Relaxed crystal structures

Bi4Se5S (C2/m), relaxed in r2SCAN+rVV10:
{"group": "C2/m", "cell": {"a": 18.18, "b": 4.14, "c": 8.152, "beta": 104.35}, "sites": [["Bi", "4i", 0.1759, 0, 0.591], ["Bi", "4i", 0.485, 0, 0.2377], ["Se", "2a", 0, 0, 0], ["Se", "4i", 0.3333, 0, 0.6702], ["Se", "4i", 0.3331, 0, 0.156], ["S", "2c", 0, 0, 0.5]]}

GdBi23Se30S6 (Cm), relaxed in r2SCAN+rVV10:
{"group": "Cm", "cell": {"a": 18.134, "b": 12.406, "c": 16.304, "beta": 104.31}, "sites": [["Gd", "2a", 0.4954, 0, 0.1223], ["Bi", "2a", 0.4885, 0, 0.6197], ["Bi", "2a", 0.5154, 0, 0.382], ["Bi", "2a", 0.5122, 0, 0.8819], ["Bi", "2a", 0.174, 0, 0.2934], ["Bi", "2a", 0.1744, 0, 0.7943], ["Bi", "2a", 0.8221, 0, 0.2045], ["Bi", "2a", 0.8249, 0, 0.7043], ["Bi", "4b", 0.4814, 0.3327, 0.119], ["Bi", "4b", 0.486, 0.33, 0.6205], ["Bi", "4b", 0.5142, 0.3358, 0.3847], ["Bi", "4b", 0.5142, 0.3356, 0.8836], ["Bi", "4b", 0.1758, 0.3315, 0.2981], ["Bi", "4b", 0.1761, 0.3335, 0.7958], ["Bi", "4b", 0.8245, 0.3375, 0.2], ["Bi", "4b", 0.8243, 0.3331, 0.7033], ["Se", "2a", 0.0276, 0, 0.0103], ["Se", "2a", 0.0284, 0, 0.5084], ["Se", "2a", 0.3304, 0, 0.3322], ["Se", "2a", 0.3328, 0, 0.8337], ["Se", "2a", 0.6615, 0, 0.1661], ["Se", "2a", 0.6669, 0, 0.6632], ["Se", "2a", 0.3352, 0, 0.0801], ["Se", "2a", 0.3348, 0, 0.5789], ["Se", "2a", 0.6658, 0, 0.4267], ["Se", "2a", 0.6653, 0, 0.921], ["Se", "4b", 0.0132, 0.334, 0.0041], ["Se", "4b", -0.026, 0.332, 0.4883], ["Se", "4b", 0.3327, 0.3387, 0.3335], ["Se", "4b", 0.3344, 0.3331, 0.8359], ["Se", "4b", 0.6662, 0.3314, 0.1665], ["Se", "4b", 0.6669, 0.3303, 0.6634], ["Se", "4b", 0.3308, 0.3325, 0.0736], ["Se", "4b", 0.3337, 0.3357, 0.5775], ["Se", "4b", 0.6667, 0.3322, 0.4233], ["Se", "4b", 0.6677, 0.3339, 0.9198], ["S", "2a", -0.0061, 0, 0.245], ["S", "2a", 0, 0, 0.7495], ["S", "4b", -0.0001, 0.339, 0.2441], ["S", "4b", 0.0003, 0.3331, 0.7464]]}

Bi4Se5S (Cm), no spin, relaxed in r2SCAN+rVV10:
{"group": "Cm", "cell": {"a": 18.167, "b": 12.399, "c": 16.32, "beta": 104.16}, "sites": [["Bi", "2a", 0.4954, 0, 0.1223], ["Bi", "2a", 0.4888, 0, 0.6217], ["Bi", "2a", 0.5198, 0, 0.3861], ["Bi", "2a", 0.5215, 0, 0.8846], ["Bi", "2a", 0.1809, 0, 0.2941], ["Bi", "2a", 0.1801, 0, 0.7949], ["Bi", "2a", 0.8312, 0, 0.2036], ["Bi", "2a", 0.828, 0, 0.7025], ["Bi", "4b", 0.4935, 0.3319, 0.1231], ["Bi", "4b", 0.4883, 0.3329, 0.6208], ["Bi", "4b", 0.5194, 0.3337, 0.3858], ["Bi", "4b", 0.5208, 0.3352, 0.8856], ["Bi", "4b", 0.1822, 0.3332, 0.2954], ["Bi", "4b", 0.1804, 0.3341, 0.795], ["Bi", "4b", 0.8312, 0.3332, 0.2038], ["Bi", "4b", 0.8292, 0.3334, 0.7041], ["Se", "2a", 0.0337, 0, 0.0087], ["Se", "2a", 0.0326, 0, 0.5094], ["Se", "2a", 0.3394, 0, 0.3346], ["Se", "2a", 0.3373, 0, 0.8329], ["Se", "2a", 0.6738, 0, 0.1628], ["Se", "2a", 0.6717, 0, 0.6638], ["Se", "2a", 0.3422, 0, 0.0796], ["Se", "2a", 0.3373, 0, 0.5761], ["Se", "2a", 0.6725, 0, 0.4202], ["Se", "2a", 0.6727, 0, 0.9245], ["Se", "4b", -0.0157, 0.3332, -0.0105], ["Se", "4b", 0.0324, 0.3328, 0.5088], ["Se", "4b", 0.3406, 0.3335, 0.3357], ["Se", "4b", 0.3382, 0.3361, 0.833], ["Se", "4b", 0.6744, 0.3307, 0.1629], ["Se", "4b", 0.6726, 0.3332, 0.6658], ["Se", "4b", 0.3414, 0.3349, 0.078], ["Se", "4b", 0.3377, 0.332, 0.5743], ["Se", "4b", 0.6729, 0.3344, 0.4189], ["Se", "4b", 0.6728, 0.3302, 0.9221], ["S", "2a", 0.0062, 0, 0.2465], ["S", "2a", 0.0038, 0, 0.746], ["S", "4b", 0.0071, 0.333, 0.2466], ["S", "4b", 0.0045, 0.3344, 0.7456]]}

Bi4Se5S (C2/m), relaxed in HSEsol:
{"group": "C2/m", "cell": {"a": 18.071, "b": 4.113, "c": 8.144, "beta": 102.57}, "sites": [["Bi", "4i", 0.1744, 0, 0.5865], ["Bi", "4i", 0.4882, 0, 0.2407], ["Se", "2a", 0, 0, 0], ["Se", "4i", 0.3302, 0, 0.6695], ["Se", "4i", 0.3383, 0, 0.1659], ["S", "2c", 0, 0, 0.5]]}

GdBi23TeSe29S6 (Cm), relaxed in r2SCAN+rVV10:
{"group": "Cm", "cell": {"a": 18.258, "b": 12.413, "c": 16.384, "beta": 104.58}, "sites": [["Gd", "2a", 0.1641, 0, 0.2869], ["Bi", "2a", 0.4833, 0, 0.1241], ["Bi", "2a", 0.4852, 0, 0.6237], ["Bi", "2a", 0.5209, 0, 0.3897], ["Bi", "2a", 0.515, 0, 0.8874], ["Bi", "2a", 0.1765, 0, 0.7944], ["Bi", "2a", 0.8227, 0, 0.202], ["Bi", "2a", 0.8247, 0, 0.7037], ["Bi", "4b", 0.483, 0.3314, 0.1214], ["Bi", "4b", 0.4853, 0.3336, 0.624], ["Bi", "4b", 0.5133, 0.3318, 0.3883], ["Bi", "4b", 0.516, 0.3335, 0.8883], ["Bi", "4b", 0.1753, 0.3335, 0.2941], ["Bi", "4b", 0.1765, 0.3333, 0.7944], ["Bi", "4b", 0.8229, 0.3341, 0.2046], ["Bi", "4b", 0.8252, 0.333, 0.705], ["Se", "2a", 0.0296, 0, 0.0084], ["Se", "2a", 0.0293, 0, 0.5087], ["Te", "2a", 0.3369, 0, 0.3472], ["Se", "2a", 0.3348, 0, 0.8352], ["Se", "2a", 0.6686, 0, 0.1624], ["Se", "2a", 0.669, 0, 0.6635], ["Se", "2a", 0.3331, 0, 0.0768], ["Se", "2a", 0.3343, 0, 0.5784], ["Se", "2a", 0.6747, 0, 0.4189], ["Se", "2a", 0.6673, 0, 0.9188], ["Se", "4b", 0.028, 0.3332, 0.008], ["Se", "4b", 0.0319, 0.3334, 0.5099], ["Se", "4b", 0.3335, 0.3341, 0.3329], ["Se", "4b", 0.3349, 0.3344, 0.8345], ["Se", "4b", 0.668, 0.3355, 0.1645], ["Se", "4b", 0.6696, 0.3335, 0.6639], ["Se", "4b", 0.3336, 0.3337, 0.0751], ["Se", "4b", 0.3347, 0.3325, 0.577], ["Se", "4b", 0.6647, 0.3362, 0.4138], ["Se", "4b", 0.6683, 0.3331, 0.9189], ["S", "2a", 0.003, 0, 0.2437], ["S", "2a", 0.0009, 0, 0.7436], ["S", "4b", -0.0002, 0.3339, 0.2434], ["S", "4b", 0.0014, 0.3336, 0.7441]]}

GdBi30CrSe40S8 (P1), relaxed in r2SCAN+rVV10:
{"group": "P1", "cell": {"a": 10.955, "b": 16.483, "c": 16.372, "alpha": 90, "beta": 102.01, "gamma": 55.7}, "sites": [["Gd", "1a", 0.3514, 0.3705, 0.2903], ["Cr", "1a", 0.6652, 0.3746, 0.207], ["Bi", "1a", 0.352, 0.1177, 0.2947], ["Bi", "1a", 0.3596, 0.6093, 0.29], ["Bi", "1a", 0.3516, 0.8682, 0.2945], ["Bi", "1a", 0.3513, 0.1183, 0.795], ["Bi", "1a", 0.3507, 0.3687, 0.7948], ["Bi", "1a", 0.3511, 0.6184, 0.7951], ["Bi", "1a", 0.351, 0.8683, 0.7948], ["Bi", "1a", 0.6439, 0.1388, 0.2024], ["Bi", "1a", 0.651, 0.6273, 0.2047], ["Bi", "1a", 0.647, 0.882, 0.2026], ["Bi", "1a", 0.6481, 0.1319, 0.7034], ["Bi", "1a", 0.6481, 0.3821, 0.7034], ["Bi", "1a", 0.6479, 0.6321, 0.7031], ["Bi", "1a", 0.6477, 0.8821, 0.7033], ["Bi", "1a", 0.9612, 0.1415, 0.1236], ["Bi", "1a", 0.9603, 0.3856, 0.1221], ["Bi", "1a", 0.9757, 0.6344, 0.1232], ["Bi", "1a", 0.9677, 0.8871, 0.1231], ["Bi", "1a", 0.9685, 0.1368, 0.6227], ["Bi", "1a", 0.968, 0.3865, 0.6221], ["Bi", "1a", 0.9676, 0.6377, 0.623], ["Bi", "1a", 0.9668, 0.8869, 0.6217], ["Bi", "1a", 0.0266, 0.1144, 0.3869], ["Bi", "1a", 0.0342, 0.3635, 0.3884], ["Bi", "1a", 0.0289, 0.6145, 0.3857], ["Bi", "1a", 0.0374, 0.8603, 0.3868], ["Bi", "1a", 0.029, 0.1136, 0.8871], ["Bi", "1a", 0.0308, 0.3635, 0.8874], ["Bi", "1a", 0.0292, 0.6133, 0.888], ["Bi", "1a", 0.0302, 0.8638, 0.8883], ["Se", "1a", 0.0524, 0.2308, 0.0089], ["Se", "1a", 0.0509, 0.4805, 0.0082], ["Se", "1a", 0.0595, 0.7274, 0.0096], ["Se", "1a", 0.0485, 0.9821, 0.0079], ["Se", "1a", 0.056, 0.2295, 0.5083], ["Se", "1a", 0.0548, 0.4793, 0.5074], ["Se", "1a", 0.0553, 0.7293, 0.5079], ["Se", "1a", 0.0484, 0.9827, 0.5066], ["Se", "1a", 0.6736, 0.2604, 0.3195], ["Se", "1a", 0.6757, 0.4799, 0.3218], ["Se", "1a", 0.6701, 0.7479, 0.3343], ["Se", "1a", 0.664, 1.0023, 0.333], ["Se", "1a", 0.6696, 0.249, 0.8344], ["Se", "1a", 0.6698, 0.499, 0.8345], ["Se", "1a", 0.6699, 0.7488, 0.8341], ["Se", "1a", 0.6702, 0.9986, 0.8342], ["Se", "1a", 0.3329, 0.2535, 0.1649], ["Se", "1a", 0.3723, 0.485, 0.1682], ["Se", "1a", 0.3419, 0.7467, 0.1629], ["Se", "1a", 0.3348, 0.9982, 0.162], ["Se", "1a", 0.3347, 0.2493, 0.6638], ["Se", "1a", 0.3347, 0.4996, 0.6638], ["Se", "1a", 0.3341, 0.7502, 0.6638], ["Se", "1a", 0.3343, 0.9998, 0.6638], ["Se", "1a", 0.6665, -0.0003, 0.075], ["Se", "1a", 0.6569, 0.2701, 0.0888], ["Se", "1a", 0.6575, 0.487, 0.0905], ["Se", "1a", 0.6734, 0.7446, 0.0769], ["Se", "1a", 0.663, 0.0013, 0.5755], ["Se", "1a", 0.6642, 0.2511, 0.5757], ["Se", "1a", 0.6637, 0.5009, 0.5752], ["Se", "1a", 0.6637, 0.7512, 0.5755], ["Se", "1a", 0.3408, 0.249, 0.4152], ["Se", "1a", 0.3357, 0.4975, 0.4156], ["Se", "1a", 0.3399, 0.7481, 0.4196], ["Se", "1a", 0.338, 0.9987, 0.4177], ["Se", "1a", 0.3381, 0.2484, 0.9202], ["Se", "1a", 0.3371, 0.4983, 0.9197], ["Se", "1a", 0.3378, 0.7488, 0.9202], ["Se", "1a", 0.3363, 0.9989, 0.9203], ["S", "1a", -0.0005, 0.0016, 0.2442], ["S", "1a", 0.9617, 0.2638, 0.2398], ["S", "1a", 0.0183, 0.4931, 0.2461], ["S", "1a", 0.0033, 0.7483, 0.2445], ["S", "1a", 0.0001, 0.0003, 0.7447], ["S", "1a", 0.0004, 0.2502, 0.7445], ["S", "1a", -0.0001, 0.5003, 0.7444], ["S", "1a", -0.0007, 0.7504, 0.7432]]}

Bi23CmSe30S6 (Cm), relaxed in r2SCAN+rVV10:
{"group": "Cm", "cell": {"a": 18.207, "b": 12.408, "c": 16.364, "beta": 104.83}, "sites": [["Cm", "2a", 0.1739, 0, 0.294], ["Bi", "2a", 0.4839, 0, 0.1231], ["Bi", "2a", 0.4835, 0, 0.6228], ["Bi", "2a", 0.5152, 0, 0.3871], ["Bi", "2a", 0.5145, 0, 0.8871], ["Bi", "2a", 0.1756, 0, 0.7944], ["Bi", "2a", 0.8248, 0, 0.2045], ["Bi", "2a", 0.8237, 0, 0.7032], ["Bi", "4b", 0.4842, 0.3323, 0.1223], ["Bi", "4b", 0.4838, 0.3332, 0.6228], ["Bi", "4b", 0.5146, 0.3329, 0.388], ["Bi", "4b", 0.5152, 0.3337, 0.8879], ["Bi", "4b", 0.1759, 0.3339, 0.2958], ["Bi", "4b", 0.1757, 0.3334, 0.7946], ["Bi", "4b", 0.824, 0.3342, 0.2046], ["Bi", "4b", 0.8238, 0.3332, 0.7033], ["Se", "2a", 0.0304, 0, 0.009], ["Se", "2a", 0.0298, 0, 0.509], ["Se", "2a", 0.3362, 0, 0.3325], ["Se", "2a", 0.3345, 0, 0.8338], ["Se", "2a", 0.6702, 0, 0.1639], ["Se", "2a", 0.6675, 0, 0.6634], ["Se", "2a", 0.333, 0, 0.0759], ["Se", "2a", 0.3321, 0, 0.5759], ["Se", "2a", 0.6696, 0, 0.4195], ["Se", "2a", 0.6674, 0, 0.9194], ["Se", "4b", 0.0279, 0.3331, 0.0083], ["Se", "4b", 0.0276, 0.3335, 0.5084], ["Se", "4b", 0.3349, 0.3323, 0.335], ["Se", "4b", 0.3346, 0.3334, 0.8341], ["Se", "4b", 0.6688, 0.3351, 0.1662], ["Se", "4b", 0.6675, 0.3331, 0.6637], ["Se", "4b", 0.3338, 0.3347, 0.0763], ["Se", "4b", 0.3325, 0.3334, 0.5758], ["Se", "4b", 0.6672, 0.333, 0.4182], ["Se", "4b", 0.6681, 0.3331, 0.9193], ["S", "2a", 0.0065, 0, 0.2453], ["S", "2a", 0.0001, 0, 0.7437], ["S", "4b", 0.0009, 0.3338, 0.244], ["S", "4b", -0.0002, 0.3338, 0.7438]]}

GdBi30CrSe40S8 (P1), relaxed in r2SCAN+rVV10:
{"group": "P1", "cell": {"a": 10.992, "b": 13.676, "c": 16.496, "alpha": 80.91, "beta": 78.34, "gamma": 83.88}, "sites": [["Gd", "1a", -0.0005, -0.0005, -0.0006], ["Bi", "1a", 0.0724, 0.2491, 0.0949], ["Bi", "1a", 0.0797, 0.2472, 0.594], ["Bi", "1a", 0.1303, 0.4967, 0.1778], ["Bi", "1a", 0.134, 0.4989, 0.6761], ["Bi", "1a", 0.2286, 0.7418, 0.269], ["Bi", "1a", 0.2328, 0.7472, 0.7611], ["Bi", "1a", 0.2379, 0.765, 0.998], ["Bi", "1a", 0.242, 0.7722, 0.4993], ["Bi", "1a", 0.32, 0.998, 0.0935], ["Bi", "1a", 0.3819, 0.2413, 0.1796], ["Bi", "1a", 0.3859, 0.235, 0.6759], ["Bi", "1a", 0.4099, 0.2464, 0.9244], ["Bi", "1a", 0.4124, 0.2459, 0.4245], ["Bi", "1a", 0.4741, 0.4977, 0.7613], ["Bi", "1a", 0.4762, 0.4994, 0.2599], ["Bi", "1a", 0.5057, 0.5043, 0.001], ["Bi", "1a", 0.5078, 0.5052, 0.5024], ["Bi", "1a", 0.5676, 0.7534, 0.5876], ["Bi", "1a", 0.5698, 0.7471, 0.0883], ["Bi", "1a", 0.6517, 0.9885, 0.6816], ["Bi", "1a", 0.6547, 0.9882, 0.1837], ["Bi", "1a", 0.6677, 0.0089, 0.9124], ["Bi", "1a", 0.6707, 0.0091, 0.4119], ["Bi", "1a", 0.7719, 0.2487, 0.4991], ["Bi", "1a", 0.7735, 0.2442, 0.9971], ["Bi", "1a", 0.8212, 0.4972, 0.0843], ["Bi", "1a", 0.8252, 0.5005, 0.5837], ["Bi", "1a", 0.9014, 0.7374, 0.6816], ["Bi", "1a", 0.9021, 0.736, 0.181], ["Bi", "1a", 0.9983, 0.008, 0.5034], ["Cr", "1a", 0.3242, 1.0002, 0.5879], ["Se", "1a", 0.025, 0.6203, 0.3006], ["Se", "1a", 0.0266, 0.6276, 0.0517], ["Se", "1a", 0.0292, 0.6219, 0.7985], ["Se", "1a", 0.031, 0.6318, 0.5508], ["Se", "1a", 0.1108, 0.8683, 0.8829], ["Se", "1a", 0.1127, 0.8697, 0.3833], ["Se", "1a", 0.1905, 0.1208, 0.2214], ["Se", "1a", 0.1978, 0.1234, 0.9655], ["Se", "1a", 0.2054, 0.1045, 0.7045], ["Se", "1a", 0.2147, 0.1087, 0.476], ["Se", "1a", 0.2787, 0.3702, 0.3009], ["Se", "1a", 0.2798, 0.3688, 0.7986], ["Se", "1a", 0.3297, 0.6085, 0.3854], ["Se", "1a", 0.336, 0.6122, 0.8828], ["Se", "1a", 0.4308, 0.8923, 0.7014], ["Se", "1a", 0.4402, 0.8942, 0.4747], ["Se", "1a", 0.4471, 0.8736, 0.2175], ["Se", "1a", 0.4474, 0.8757, 0.9641], ["Se", "1a", 0.5558, 0.1439, 0.7956], ["Se", "1a", 0.5654, 0.1477, 0.2946], ["Se", "1a", 0.609, 0.3801, 0.881], ["Se", "1a", 0.6106, 0.3776, 0.1286], ["Se", "1a", 0.6098, 0.3793, 0.3826], ["Se", "1a", 0.6147, 0.3794, 0.6285], ["Se", "1a", 0.6949, 0.6281, 0.4606], ["Se", "1a", 0.6979, 0.6233, 0.2158], ["Se", "1a", 0.6968, 0.6249, 0.9607], ["Se", "1a", 0.7009, 0.6263, 0.7148], ["Se", "1a", 0.7687, 0.8787, 0.7985], ["Se", "1a", 0.7799, 0.8774, 0.5499], ["Se", "1a", 0.7823, 0.8794, 0.0496], ["Se", "1a", 0.7802, 0.883, 0.2988], ["Se", "1a", 0.8685, 0.1234, 0.6292], ["Se", "1a", 0.8707, 0.1194, 0.1245], ["Se", "1a", 0.8754, 0.1222, 0.8772], ["Se", "1a", 0.8824, 0.125, 0.3794], ["Se", "1a", 0.9425, 0.3761, 0.2172], ["Se", "1a", 0.9466, 0.3759, 0.7147], ["Se", "1a", 0.9541, 0.3725, 0.4605], ["Se", "1a", 0.9548, 0.3727, 0.9613], ["S", "1a", 0.115, 0.8744, 0.1193], ["S", "1a", 0.1486, 0.8862, 0.6213], ["S", "1a", 0.2822, 0.3617, 0.0574], ["S", "1a", 0.2849, 0.361, 0.5554], ["S", "1a", 0.3689, 0.6291, 0.636], ["S", "1a", 0.3699, 0.6278, 0.1361], ["S", "1a", 0.4994, 0.1119, 0.55], ["S", "1a", 0.5201, 0.1229, 0.0464]]}
